Relaxed structures from a DFT study of a neutral S atom on Si's site in H-covered Si(110)

They can include metastable forms and reference structures, such as a clean host or a free molecule. Learned potentials proposed many of the starting structures, and made any amorphous part.

A slab (H24SSi107), relaxed in r2SCAN+rVV10 with the first 24 atoms held:
132
Lattice="11.5311 0 0 0 10.8716 0 0 0 30" pbc="T T F"
H 0 0.499 6
H 3.844 0.499 6
H 7.687 0.499 6
H 1.922 3.578 6
H 5.766 3.578 6
H 9.609 3.578 6
H 0 5.934 6
H 3.844 5.934 6
H 7.687 5.934 6
H 1.922 9.014 6
H 5.766 9.014 6
H 9.609 9.014 6
Si 0 1.359 7.217
Si 3.844 1.359 7.217
Si 7.687 1.359 7.217
Si 1.922 2.718 7.217
Si 5.766 2.718 7.217
Si 9.609 2.718 7.217
Si 0 6.795 7.217
Si 3.844 6.795 7.217
Si 7.687 6.795 7.217
Si 1.922 8.154 7.217
Si 5.766 8.154 7.217
Si 9.609 8.154 7.217
Si 0 -0.001 9.131
Si 3.843 -0.001 9.13
Si 7.688 -0.001 9.13
Si 1.922 4.078 9.131
Si 5.766 4.078 9.128
Si 9.609 4.078 9.131
Si 0 5.435 9.131
Si 3.843 5.435 9.13
Si 7.688 5.435 9.13
Si 1.921 9.513 9.131
Si 5.766 9.513 9.13
Si 9.61 9.513 9.131
Si 3.844 1.359 11.048
Si 7.687 1.359 11.048
Si 5.766 2.718 11.045
Si 3.843 6.795 11.05
Si 7.688 6.795 11.05
Si 5.766 8.153 11.048
Si 0 1.359 11.05
Si 1.922 2.718 11.051
Si 9.609 2.718 11.051
Si 0 6.795 11.051
Si 1.921 8.153 11.05
Si 9.61 8.153 11.05
Si 0 0 12.972
Si 3.843 0 12.968
Si 7.688 0 12.968
Si 1.921 4.076 12.973
Si 5.766 4.076 12.966
Si 9.61 4.076 12.973
Si 0 5.436 12.973
Si 3.844 5.436 12.971
Si 7.687 5.435 12.971
Si 1.921 9.513 12.972
Si 5.765 9.513 12.968
Si 9.61 9.513 12.972
Si 0 1.357 14.896
Si 3.845 1.361 14.888
Si 7.686 1.361 14.888
Si 1.92 2.718 14.897
Si 5.766 2.721 14.888
Si 9.611 2.718 14.897
Si 0 6.794 14.897
Si 3.842 6.794 14.893
Si 7.689 6.794 14.893
Si 1.921 8.154 14.895
Si 5.766 8.151 14.888
Si 9.609 8.154 14.895
Si 3.844 0.001 16.808
Si 7.687 0.001 16.808
Si 1.923 4.077 16.82
Si 5.765 4.074 16.81
Si 9.608 4.077 16.82
Si 0 5.439 16.823
Si 3.845 5.436 16.813
Si 7.685 5.436 16.813
Si 1.924 9.51 16.821
Si 5.765 9.513 16.806
Si 9.607 9.51 16.821
Si 0 10.868 16.818
Si 0 1.363 18.736
Si 3.873 1.387 18.708
Si 7.658 1.386 18.708
Si 1.927 2.714 18.744
Si 9.603 2.714 18.744
Si 1.933 8.149 18.745
Si 5.765 8.127 18.707
Si 9.598 8.15 18.745
Si 5.766 2.783 18.768
Si 0 6.799 18.75
Si 3.847 6.77 18.752
Si 7.684 6.77 18.752
Si 1.958 4.101 20.648
Si 9.573 4.101 20.648
Si 3.938 5.374 20.648
Si 7.593 5.375 20.647
Si 5.765 9.459 20.638
Si 3.883 10.857 20.595
Si 7.648 10.857 20.595
Si 0 0.009 20.66
Si 0 5.419 20.662
Si 1.927 9.521 20.668
Si 9.604 9.52 20.668
Si 5.766 3.888 20.839
Si 3.851 6.768 22.542
Si 7.68 6.768 22.542
Si 3.785 1.205 22.585
Si 7.746 1.204 22.586
Si 0 1.389 22.566
Si 1.971 2.738 22.561
Si 9.56 2.737 22.561
Si 0 6.803 22.558
Si 1.937 8.126 22.562
Si 5.766 8.121 22.567
Si 9.594 8.126 22.562
S 5.766 2.06 23.392
H 3.586 0.26 23.727
H 7.944 0.259 23.729
H 0 0.528 23.789
H 2.006 3.558 23.81
H 9.526 3.558 23.809
H 0 5.941 23.782
H 3.853 5.92 23.776
H 7.678 5.92 23.776
H 1.939 8.977 23.792
H 5.766 9.026 23.762
H 9.593 8.977 23.793
H 5.767 1.173 24.454

A slab (H24SSi107), relaxed in r2SCAN+rVV10 with the first 24 atoms held:
132
Lattice="11.5311 0 0 0 10.8716 0 0 0 30" pbc="T T F"
H 0 0.499 6
H 3.844 0.499 6
H 7.687 0.499 6
H 1.922 3.578 6
H 5.766 3.578 6
H 9.609 3.578 6
H 0 5.934 6
H 3.844 5.934 6
H 7.687 5.934 6
H 1.922 9.014 6
H 5.766 9.014 6
H 9.609 9.014 6
Si 0 1.359 7.217
Si 3.844 1.359 7.217
Si 7.687 1.359 7.217
Si 1.922 2.718 7.217
Si 5.766 2.718 7.217
Si 9.609 2.718 7.217
Si 0 6.795 7.217
Si 3.844 6.795 7.217
Si 7.687 6.795 7.217
Si 1.922 8.154 7.217
Si 5.766 8.154 7.217
Si 9.609 8.154 7.217
Si 0 0 9.13
Si 1.922 4.078 9.13
Si 5.766 4.078 9.13
Si 9.609 4.078 9.13
Si 0 5.435 9.129
Si 3.844 5.436 9.132
Si 7.687 5.436 9.132
Si 1.922 9.514 9.13
Si 5.766 9.513 9.13
Si 9.61 9.514 9.13
Si 3.844 10.87 9.129
Si 7.687 10.87 9.129
Si 0 1.359 11.05
Si 3.844 1.358 11.048
Si 7.687 1.358 11.048
Si 1.923 2.716 11.048
Si 5.766 2.717 11.049
Si 9.608 2.716 11.048
Si 0 6.796 11.047
Si 1.922 8.155 11.049
Si 9.61 8.155 11.049
Si 3.844 6.797 11.051
Si 7.687 6.797 11.051
Si 5.765 8.155 11.051
Si 0 0.001 12.973
Si 3.844 0 12.97
Si 7.687 0 12.97
Si 1.925 4.077 12.967
Si 5.766 4.078 12.969
Si 9.607 4.078 12.967
Si 0 5.43 12.962
Si 3.845 5.438 12.973
Si 7.686 5.438 12.972
Si 1.922 9.512 12.972
Si 5.766 9.512 12.974
Si 9.61 9.512 12.972
Si 0 1.37 14.889
Si 3.842 1.362 14.889
Si 7.689 1.362 14.889
Si 1.923 2.723 14.89
Si 5.765 2.717 14.893
Si 9.608 2.723 14.889
Si 0.001 6.784 14.882
Si 3.845 6.794 14.898
Si 7.687 6.794 14.896
Si 1.917 8.144 14.887
Si 9.615 8.144 14.887
Si 5.765 8.154 14.899
Si -0.001 0.008 16.804
Si 1.922 4.078 16.814
Si 5.766 4.082 16.809
Si 9.609 4.079 16.813
Si 0 5.437 16.811
Si 3.845 5.44 16.826
Si 7.686 5.44 16.823
Si 1.91 9.51 16.8
Si 5.765 9.517 16.818
Si 9.621 9.507 16.8
Si 3.833 10.864 16.798
Si 7.699 10.862 16.796
Si 5.77 2.583 18.604
Si 3.818 1.336 18.721
Si 7.718 1.332 18.719
Si 0.001 1.36 18.729
Si 1.918 2.722 18.737
Si 9.615 2.72 18.735
Si -0.001 6.803 18.728
Si 3.835 6.809 18.741
Si 7.691 6.806 18.738
Si 1.917 8.164 18.733
Si 5.764 8.154 18.739
Si 9.611 8.162 18.734
S 5.771 4.099 20.469
Si 9.629 4.086 20.65
Si 11.529 5.457 20.647
Si 3.839 10.869 20.647
Si 7.691 10.868 20.646
Si 11.53 0.007 20.654
Si 1.9 4.09 20.651
Si 3.686 5.546 20.689
Si 7.83 5.53 20.68
Si 1.916 9.513 20.663
Si 5.765 9.514 20.663
Si 9.613 9.51 20.663
Si 5.769 2.833 22.331
Si 3.867 1.474 22.47
Si 7.666 1.47 22.472
Si 0.001 1.367 22.571
Si 1.903 2.737 22.561
Si 9.628 2.736 22.562
Si 3.827 6.84 22.615
Si 7.69 6.829 22.607
Si 11.529 6.805 22.573
Si 1.9 8.177 22.594
Si 5.763 8.165 22.59
Si 9.618 8.166 22.589
H 5.769 3.927 23.345
H 4.072 0.709 23.74
H 7.463 0.703 23.741
H 0 0.501 23.789
H 1.928 3.601 23.781
H 9.602 3.601 23.78
H -0.001 5.928 23.786
H 7.701 5.946 23.813
H 3.82 5.956 23.82
H 1.846 9.081 23.789
H 5.77 9.056 23.791
H 9.658 9.065 23.788

A slab (H24SSi107), relaxed in r2SCAN+rVV10 with the first 24 atoms held:
132
Lattice="11.5311 0 0 0 10.8716 0 0 0 30" pbc="T T F"
H 0 0.499 6
H 3.844 0.499 6
H 7.687 0.499 6
H 1.922 3.578 6
H 5.766 3.578 6
H 9.609 3.578 6
H 0 5.934 6
H 3.844 5.934 6
H 7.687 5.934 6
H 1.922 9.014 6
H 5.766 9.014 6
H 9.609 9.014 6
Si 0 1.359 7.217
Si 3.844 1.359 7.217
Si 7.687 1.359 7.217
Si 1.922 2.718 7.217
Si 5.766 2.718 7.217
Si 9.609 2.718 7.217
Si 0 6.795 7.217
Si 3.844 6.795 7.217
Si 7.687 6.795 7.217
Si 1.922 8.154 7.217
Si 5.766 8.154 7.217
Si 9.609 8.154 7.217
Si 1.923 4.079 9.13
Si 5.765 4.078 9.13
Si 9.608 4.079 9.13
Si 0 5.435 9.13
Si 3.844 5.436 9.13
Si 7.687 5.435 9.13
Si 1.922 9.513 9.13
Si 5.765 9.513 9.13
Si 9.609 9.513 9.13
Si 0 10.87 9.129
Si 3.844 10.87 9.13
Si 7.687 10.87 9.13
Si 0 1.363 11.044
Si 3.845 1.359 11.048
Si 7.686 1.359 11.048
Si 1.923 2.718 11.047
Si 5.765 2.718 11.048
Si 9.608 2.718 11.047
Si 0 6.795 11.05
Si 5.765 8.153 11.05
Si 3.844 6.794 11.05
Si 7.687 6.794 11.05
Si 1.922 8.154 11.05
Si 9.609 8.154 11.05
Si 0 0.008 12.963
Si 3.844 0 12.969
Si 7.687 0 12.97
Si 1.923 4.077 12.967
Si 5.765 4.076 12.977
Si 9.608 4.077 12.967
Si 0 5.433 12.969
Si 3.844 5.435 12.972
Si 7.687 5.435 12.971
Si 1.918 9.519 12.967
Si 5.765 9.512 12.973
Si 9.613 9.519 12.967
Si 0 1.365 14.887
Si 3.845 1.358 14.891
Si 7.686 1.358 14.891
Si 1.923 2.721 14.89
Si 5.765 2.712 14.895
Si 9.608 2.721 14.89
Si 0 6.798 14.886
Si 3.837 6.799 14.887
Si 7.693 6.799 14.886
Si 5.765 8.149 14.892
Si 1.916 8.163 14.887
Si 9.614 8.163 14.887
Si 5.765 4.178 16.706
Si 0 0.008 16.808
Si 3.851 0.002 16.809
Si 7.68 0.002 16.809
Si 1.918 4.081 16.812
Si 9.613 4.081 16.811
Si 0 5.442 16.808
Si 3.826 5.449 16.808
Si 7.705 5.449 16.808
Si 1.921 9.524 16.812
Si 5.765 9.513 16.808
Si 9.61 9.524 16.812
Si 0 1.355 18.733
Si 1.917 2.723 18.73
S 5.766 2.718 18.743
Si 9.613 2.723 18.73
Si 0 6.8 18.729
Si 3.835 6.804 18.722
Si 7.696 6.804 18.722
Si 1.918 8.166 18.732
Si 5.765 8.154 18.731
Si 9.613 8.166 18.732
Si 3.743 1.284 18.751
Si 7.787 1.284 18.752
Si 1.915 4.074 20.644
Si 9.616 4.074 20.645
Si 0 5.439 20.649
Si 3.835 5.422 20.616
Si 7.696 5.422 20.617
Si 0 0.001 20.662
Si 5.766 4.106 20.669
Si 1.915 9.503 20.665
Si 5.765 9.497 20.664
Si 9.616 9.502 20.665
Si 3.843 10.85 20.674
Si 7.688 10.85 20.675
Si 5.765 2.683 22.528
Si 3.848 6.766 22.544
Si 7.683 6.766 22.544
Si 0 1.373 22.569
Si 3.837 1.36 22.567
Si 7.694 1.36 22.567
Si 1.923 2.714 22.561
Si 9.608 2.714 22.561
Si 0 6.777 22.576
Si 1.923 8.115 22.567
Si 5.765 8.111 22.559
Si 9.608 8.116 22.567
H 5.765 3.595 23.714
H 3.846 5.88 23.748
H 7.686 5.881 23.748
H 0 0.507 23.788
H 3.845 0.506 23.794
H 7.686 0.506 23.794
H 1.936 3.59 23.773
H 9.595 3.589 23.773
H 0 5.887 23.778
H 1.947 8.977 23.789
H 5.766 8.968 23.784
H 9.584 8.978 23.788

A slab (H24SSi107), relaxed in r2SCAN+rVV10 with the first 24 atoms held:
132
Lattice="11.5311 0 0 0 10.8716 0 0 0 30" pbc="T T F"
H 0 0.499 6
H 3.844 0.499 6
H 7.687 0.499 6
H 1.922 3.578 6
H 5.766 3.578 6
H 9.609 3.578 6
H 0 5.934 6
H 3.844 5.934 6
H 7.687 5.934 6
H 1.922 9.014 6
H 5.766 9.014 6
H 9.609 9.014 6
Si 0 1.359 7.217
Si 3.844 1.359 7.217
Si 7.687 1.359 7.217
Si 1.922 2.718 7.217
Si 5.766 2.718 7.217
Si 9.609 2.718 7.217
Si 0 6.795 7.217
Si 3.844 6.795 7.217
Si 7.687 6.795 7.217
Si 1.922 8.154 7.217
Si 5.766 8.154 7.217
Si 9.609 8.154 7.217
Si 0 -0.001 9.13
Si 3.844 0 9.132
Si 7.687 0 9.132
Si 1.923 4.077 9.13
Si 5.766 4.077 9.131
Si 9.608 4.077 9.13
Si 0 5.432 9.128
Si 3.845 5.434 9.129
Si 7.686 5.434 9.129
Si 1.922 9.513 9.131
Si 5.766 9.514 9.13
Si 9.609 9.513 9.131
Si 0 1.36 11.048
Si 1.922 2.716 11.046
Si 9.609 2.716 11.046
Si 0 6.789 11.046
Si 3.844 6.795 11.046
Si 7.688 6.795 11.046
Si 1.92 8.149 11.047
Si 9.612 8.149 11.047
Si 3.844 1.359 11.052
Si 7.688 1.359 11.052
Si 5.766 2.716 11.057
Si 5.766 8.154 11.05
Si 1.923 4.07 12.969
Si 5.766 4.084 12.974
Si 9.609 4.07 12.969
Si 0 5.428 12.966
Si 3.843 5.435 12.964
Si 7.688 5.435 12.964
Si 1.919 9.505 12.968
Si 5.766 9.515 12.97
Si 9.612 9.505 12.968
Si 0 10.866 12.964
Si 3.842 10.87 12.97
Si 7.689 10.87 12.97
Si 5.766 2.64 14.806
Si 0 1.345 14.888
Si 3.831 1.348 14.898
Si 7.701 1.348 14.898
Si 1.917 2.707 14.89
Si 9.615 2.707 14.889
Si 0 6.78 14.889
Si 3.85 6.791 14.88
Si 7.681 6.79 14.88
Si 1.921 8.139 14.889
Si 9.611 8.139 14.89
Si 5.766 8.15 14.885
Si 1.92 4.057 16.811
S 5.766 4.064 16.814
Si 9.611 4.057 16.811
Si 0.001 5.425 16.812
Si 3.751 5.496 16.812
Si 7.78 5.495 16.812
Si 1.921 9.494 16.811
Si 5.766 9.505 16.81
Si 9.611 9.494 16.811
Si 0 10.858 16.811
Si 3.837 10.858 16.809
Si 7.694 10.858 16.809
Si 0 1.344 18.734
Si 3.833 1.35 18.72
Si 7.699 1.349 18.72
Si 1.917 2.707 18.732
Si 9.615 2.707 18.732
Si 0 6.78 18.734
Si 3.85 6.793 18.743
Si 7.682 6.793 18.743
Si 1.92 8.142 18.734
Si 9.612 8.141 18.733
Si 5.766 8.152 18.736
Si 5.766 2.649 18.801
Si 3.843 0 20.647
Si 7.688 0 20.647
Si 5.766 4.088 20.64
Si 5.766 9.516 20.65
Si 1.922 4.07 20.651
Si 9.61 4.07 20.651
Si 0 5.428 20.655
Si 3.841 5.436 20.656
Si 7.69 5.436 20.656
Si 1.92 9.506 20.654
Si 9.612 9.506 20.654
Si 0 10.867 20.658
Si 5.766 2.713 22.547
Si 0 1.367 22.565
Si 3.846 1.37 22.554
Si 7.686 1.37 22.554
Si 1.923 2.708 22.564
Si 9.609 2.708 22.565
Si 0 6.793 22.568
Si 3.845 6.803 22.566
Si 7.687 6.803 22.566
Si 1.92 8.14 22.566
Si 5.766 8.148 22.561
Si 9.612 8.14 22.565
H 0 0.495 23.779
H 3.858 0.495 23.766
H 7.673 0.496 23.767
H 1.926 3.586 23.775
H 5.766 3.591 23.759
H 9.605 3.586 23.775
H 0 5.92 23.781
H 3.852 5.928 23.778
H 7.68 5.928 23.778
H 1.92 9.013 23.779
H 5.766 9.02 23.775
H 9.611 9.013 23.779

A slab (H24SSi107), relaxed in r2SCAN+rVV10 with the first 24 atoms held:
132
Lattice="11.5311 0 0 0 10.8716 0 0 0 30" pbc="T T F"
H 0 0.499 6
H 3.844 0.499 6
H 7.687 0.499 6
H 1.922 3.578 6
H 5.766 3.578 6
H 9.609 3.578 6
H 0 5.934 6
H 3.844 5.934 6
H 7.687 5.934 6
H 1.922 9.014 6
H 5.766 9.014 6
H 9.609 9.014 6
Si 0 1.359 7.217
Si 3.844 1.359 7.217
Si 7.687 1.359 7.217
Si 1.922 2.718 7.217
Si 5.766 2.718 7.217
Si 9.609 2.718 7.217
Si 0 6.795 7.217
Si 3.844 6.795 7.217
Si 7.687 6.795 7.217
Si 1.922 8.154 7.217
Si 5.766 8.154 7.217
Si 9.609 8.154 7.217
Si 3.845 0.001 9.131
Si 7.686 0.001 9.131
Si 1.921 4.072 9.131
Si 5.766 4.085 9.13
Si 9.61 4.072 9.131
Si 0 5.43 9.128
Si 3.842 5.433 9.126
Si 7.689 5.433 9.126
Si 1.92 9.511 9.13
Si 5.766 9.516 9.129
Si 9.611 9.51 9.131
Si 0 10.867 9.126
Si 0 1.345 11.048
Si 1.917 2.707 11.048
Si 5.767 2.652 10.973
Si 9.614 2.707 11.048
Si 0 6.782 11.049
Si 3.85 6.793 11.036
Si 7.68 6.792 11.037
Si 1.921 8.141 11.047
Si 9.61 8.14 11.047
Si 5.765 8.152 11.043
Si 3.834 1.352 11.058
Si 7.698 1.351 11.058
Si 1.922 4.056 12.969
S 5.766 4.065 12.961
Si 9.609 4.056 12.969
Si 0 5.425 12.97
Si 3.753 5.496 12.966
Si 7.775 5.492 12.966
Si 1.922 9.494 12.969
Si 5.766 9.505 12.969
Si 9.61 9.494 12.969
Si 0 10.857 12.97
Si 3.838 10.858 12.969
Si 7.694 10.858 12.969
Si 0 1.344 14.891
Si 3.832 1.346 14.883
Si 7.7 1.345 14.883
Si 1.918 2.705 14.891
Si 9.613 2.705 14.891
Si 0 6.779 14.892
Si 3.851 6.789 14.9
Si 7.679 6.788 14.899
Si 1.921 8.137 14.891
Si 5.765 8.149 14.894
Si 9.609 8.137 14.89
Si 5.767 2.636 14.978
Si 1.922 4.068 16.811
Si 5.766 4.08 16.807
Si 9.609 4.068 16.811
Si 0 5.426 16.815
Si 3.844 5.432 16.816
Si 7.687 5.432 16.816
Si 1.919 9.502 16.812
Si 5.765 9.513 16.81
Si 9.612 9.501 16.812
Si 0 10.863 16.815
Si 3.842 10.867 16.809
Si 7.689 10.867 16.81
Si 0 1.357 18.731
Si 3.843 1.357 18.727
Si 7.687 1.357 18.727
Si 1.922 2.714 18.734
Si 5.765 2.714 18.725
Si 9.609 2.714 18.734
Si 0 6.784 18.737
Si 3.843 6.792 18.735
Si 7.688 6.791 18.735
Si 1.919 8.146 18.734
Si 9.612 8.146 18.734
Si 5.765 8.15 18.729
Si 5.765 9.51 20.65
Si 3.844 10.869 20.647
Si 7.687 10.869 20.647
Si 1.923 4.073 20.654
Si 5.765 4.073 20.653
Si 9.608 4.073 20.654
Si 0 5.429 20.657
Si 3.844 5.432 20.655
Si 7.686 5.432 20.655
Si 1.922 9.509 20.65
Si 9.609 9.509 20.65
Si 0 10.869 20.651
Si 0 1.363 22.563
Si 3.844 1.361 22.56
Si 7.687 1.361 22.56
Si 1.923 2.704 22.564
Si 5.766 2.704 22.563
Si 9.608 2.704 22.564
Si 0 6.801 22.565
Si 3.844 6.802 22.564
Si 7.687 6.802 22.564
Si 1.922 8.144 22.563
Si 5.766 8.144 22.562
Si 9.609 8.144 22.563
H 0 0.488 23.775
H 3.845 0.484 23.771
H 7.686 0.484 23.771
H 1.924 3.577 23.777
H 5.766 3.574 23.779
H 9.607 3.577 23.777
H 0 5.931 23.781
H 3.844 5.929 23.778
H 7.687 5.929 23.778
H 1.921 9.018 23.776
H 5.766 9.019 23.775
H 9.61 9.018 23.776

A slab (H23SSi107, net moment 1 μB), relaxed in r2SCAN+rVV10 with the first 24 atoms held:
131
Lattice="11.5311 0 0 0 10.8716 0 0 0 30" pbc="T T F"
H 0 0.499 6
H 3.844 0.499 6
H 7.687 0.499 6
H 1.922 3.578 6
H 5.766 3.578 6
H 9.609 3.578 6
H 0 5.934 6
H 3.844 5.934 6
H 7.687 5.934 6
H 1.922 9.014 6
H 5.766 9.014 6
H 9.609 9.014 6
Si 0 1.359 7.217
Si 3.844 1.359 7.217
Si 7.687 1.359 7.217
Si 1.922 2.718 7.217
Si 5.766 2.718 7.217
Si 9.609 2.718 7.217
Si 0 6.795 7.217
Si 3.844 6.795 7.217
Si 7.687 6.795 7.217
Si 1.922 8.154 7.217
Si 5.766 8.154 7.217
Si 9.609 8.154 7.217
Si 0 -0.001 9.131
Si 1.922 4.078 9.13
Si 5.766 4.079 9.129
Si 9.609 4.078 9.13
Si 0 5.435 9.13
Si 3.843 5.435 9.131
Si 7.688 5.435 9.131
Si 1.922 9.514 9.13
Si 5.766 9.513 9.13
Si 9.609 9.513 9.13
Si 3.844 10.87 9.129
Si 7.688 10.87 9.129
Si 0 1.359 11.05
Si 3.844 1.36 11.046
Si 7.687 1.36 11.046
Si 1.922 2.718 11.049
Si 5.766 2.719 11.047
Si 9.609 2.718 11.049
Si 0 6.795 11.049
Si 3.843 6.796 11.05
Si 7.688 6.796 11.05
Si 1.921 8.154 11.05
Si 5.766 8.153 11.049
Si 9.61 8.154 11.05
Si 0 0.001 12.971
Si 3.844 0 12.966
Si 7.687 0 12.966
Si 1.922 4.078 12.969
Si 5.766 4.08 12.965
Si 9.609 4.078 12.969
Si 0 5.435 12.969
Si 3.843 5.437 12.971
Si 7.688 5.437 12.971
Si 1.921 9.514 12.971
Si 5.766 9.514 12.968
Si 9.61 9.514 12.971
Si 0 1.361 14.893
Si 3.843 1.362 14.883
Si 7.689 1.362 14.883
Si 1.921 2.721 14.891
Si 5.766 2.721 14.883
Si 9.61 2.721 14.891
Si 0 6.794 14.89
Si 3.843 6.798 14.892
Si 7.688 6.798 14.892
Si 1.92 8.155 14.893
Si 5.766 8.156 14.89
Si 9.611 8.155 14.893
Si 0 0.003 16.814
Si 1.92 4.083 16.81
Si 5.766 4.092 16.8
Si 9.611 4.083 16.81
Si 0 5.443 16.817
Si 3.84 5.441 16.815
Si 7.691 5.441 16.815
Si 1.92 9.516 16.812
Si 5.766 9.516 16.811
Si 9.611 9.516 16.812
Si 3.841 10.87 16.797
Si 7.69 10.87 16.797
Si 0 1.367 18.733
Si 3.841 1.36 18.711
Si 7.69 1.36 18.711
Si 1.92 2.727 18.732
Si 5.765 2.703 18.692
Si 9.611 2.727 18.733
Si 0 6.816 18.731
Si 3.846 6.795 18.74
Si 7.686 6.795 18.74
Si 1.925 8.172 18.745
Si 5.766 8.154 18.731
Si 9.607 8.172 18.745
Si 3.858 0.008 20.631
Si 7.673 0.007 20.631
Si 1.912 4.098 20.646
Si 5.765 4.11 20.558
Si 9.619 4.098 20.646
Si 0 5.462 20.647
Si 5.766 9.51 20.649
Si 0 0.024 20.664
Si 3.836 5.44 20.671
Si 7.694 5.44 20.671
Si 1.922 9.537 20.672
Si 9.609 9.537 20.672
S 5.765 2.802 22.418
Si 3.885 1.455 22.461
Si 7.647 1.454 22.461
Si 0 1.393 22.576
Si 1.937 2.749 22.565
Si 9.594 2.749 22.565
Si 0 6.82 22.566
Si 3.847 6.808 22.58
Si 7.684 6.808 22.58
Si 1.927 8.158 22.575
Si 5.766 8.155 22.57
Si 9.604 8.158 22.575
H 4.199 0.764 23.743
H 7.332 0.764 23.744
H 0 0.534 23.799
H 1.977 3.607 23.788
H 9.554 3.606 23.789
H 0 5.942 23.777
H 3.849 5.942 23.798
H 7.682 5.941 23.798
H 1.937 9.022 23.797
H 5.765 9.029 23.784
H 9.595 9.022 23.797
